Relaxed crystal structures

CoCl3 (R-3), relaxed in r2SCAN+U:
{"group": "R-3", "cell": {"a": 5.771, "c": 17.839}, "sites": [["Co", "6c", 0, 0, 0.3334], ["Cl", "18f", 0.6429, 0.0003, 0.0713]]}

TlCo2Cl6 (P-31m), relaxed in r2SCAN+U:
{"group": "P-31m", "cell": {"a": 6.37, "c": 6.103}, "sites": [["Tl", "1a", 0, 0, 0], ["Co", "2d", "1/3", "2/3", 0.5], ["Cl", "6k", 0.362, 0, 0.2791]]}

Tl3CoCl6 (R-3), relaxed in r2SCAN+U:
{"group": "R-3", "cell": {"a": 7.404, "c": 17.291}, "sites": [["Co", "3a", 0, 0, 0], ["Tl", "3b", 0, 0, 0.5], ["Tl", "6c", 0, 0, 0.2403], ["Cl", "18f", 0.2143, 0.3041, 0.0799]]}

Tl3CoCl6 (P21/c), relaxed in r2SCAN+U:
{"group": "P2_1/n", "cell": {"a": 7.148, "b": 7.363, "c": 10.336, "beta": 89.97}, "sites": [["Co", "2a", 0, 0, 0], ["Tl", "2d", 0, 0, 0.5], ["Tl", "4e", 0.5154, 0.94, 0.2507], ["Cl", "4e", 0.0665, 0.0047, 0.2317], ["Cl", "4e", 0.7204, 0.1843, 0.0319], ["Cl", "4e", 0.1862, 0.2751, 0.9658]]}

Tl5Co2Cl10 (P2), relaxed in r2SCAN+U:
{"group": "P2", "cell": {"a": 7.349, "b": 7.582, "c": 9.587, "beta": 91.67}, "sites": [["Tl", "1a", 0, 0, 0], ["Tl", "2e", 0.0287, 0.4814, 0.7721], ["Tl", "2e", 0.4842, 0.8844, 0.7377], ["Co", "1b", 0, 0.9041, 0.5], ["Co", "1c", 0.5, 0.4828, 0], ["Cl", "2e", 0.05, 0.0694, 0.6959], ["Cl", "2e", 0.2431, 0.7259, 0.476], ["Cl", "2e", 0.2579, 0.2614, 0.0244], ["Cl", "2e", 0.2585, 0.725, 0.0158], ["Cl", "2e", 0.4589, 0.4893, 0.7602]]}

Tl6Co2Cl11 (P1), relaxed in r2SCAN+U:
{"group": "P1", "cell": {"a": 7.251, "b": 7.271, "c": 10.232, "alpha": 90.65, "beta": 90.57, "gamma": 90.62}, "sites": [["Tl", "1a", 0, 0, 0], ["Tl", "1a", 0.0104, 0.4768, 0.676], ["Tl", "1a", 0.4781, 0.0068, 0.6776], ["Tl", "1a", 0.5012, 0.5021, 0.37], ["Tl", "1a", 0.511, 0.9802, 0.1244], ["Tl", "1a", 0.986, 0.5119, 0.1223], ["Co", "1a", 0.0109, 0.0153, 0.3824], ["Co", "1a", 0.5098, 0.506, 0.872], ["Cl", "1a", 0.0432, 0.0432, 0.6032], ["Cl", "1a", 0.2302, 0.2304, 0.2911], ["Cl", "1a", 0.2375, 0.7827, 0.3254], ["Cl", "1a", 0.2699, 0.2668, 0.8865], ["Cl", "1a", 0.27, 0.7425, 0.8723], ["Cl", "1a", 0.4869, 0.4754, 0.6339], ["Cl", "1a", 0.5319, 0.5343, 0.1032], ["Cl", "1a", 0.7462, 0.7427, 0.8502], ["Cl", "1a", 0.7466, 0.2674, 0.8694], ["Cl", "1a", 0.7827, 0.2359, 0.3204], ["Cl", "1a", 0.786, 0.7813, 0.3414]]}

Tl3CoCl5 (I4/mcm), relaxed in r2SCAN+U:
{"group": "I4/mcm", "cell": {"a": 8.368, "c": 14.607}, "sites": [["Tl", "4a", 0, 0, 0.25], ["Tl", "8h", 0.6595, 0.1595, 0], ["Co", "4b", 0, 0.5, 0.25], ["Cl", "4c", 0, 0, 0], ["Cl", "16l", 0.1522, 0.6522, 0.155]]}

TlCoCl4 (P1), relaxed in r2SCAN+U:
{"group": "P1", "cell": {"a": 5.272, "b": 5.478, "c": 6.308, "alpha": 106.42, "beta": 100.78, "gamma": 94.82}, "sites": [["Tl", "1a", 0, 0, 0], ["Co", "1a", 0.6138, 0.1764, 0.5625], ["Cl", "1a", 0.3338, 0.3603, 0.364], ["Cl", "1a", 0.4572, 0.9654, 0.7897], ["Cl", "1a", 0.7825, 0.8683, 0.3318], ["Cl", "1a", 0.9556, 0.4483, 0.8359]]}
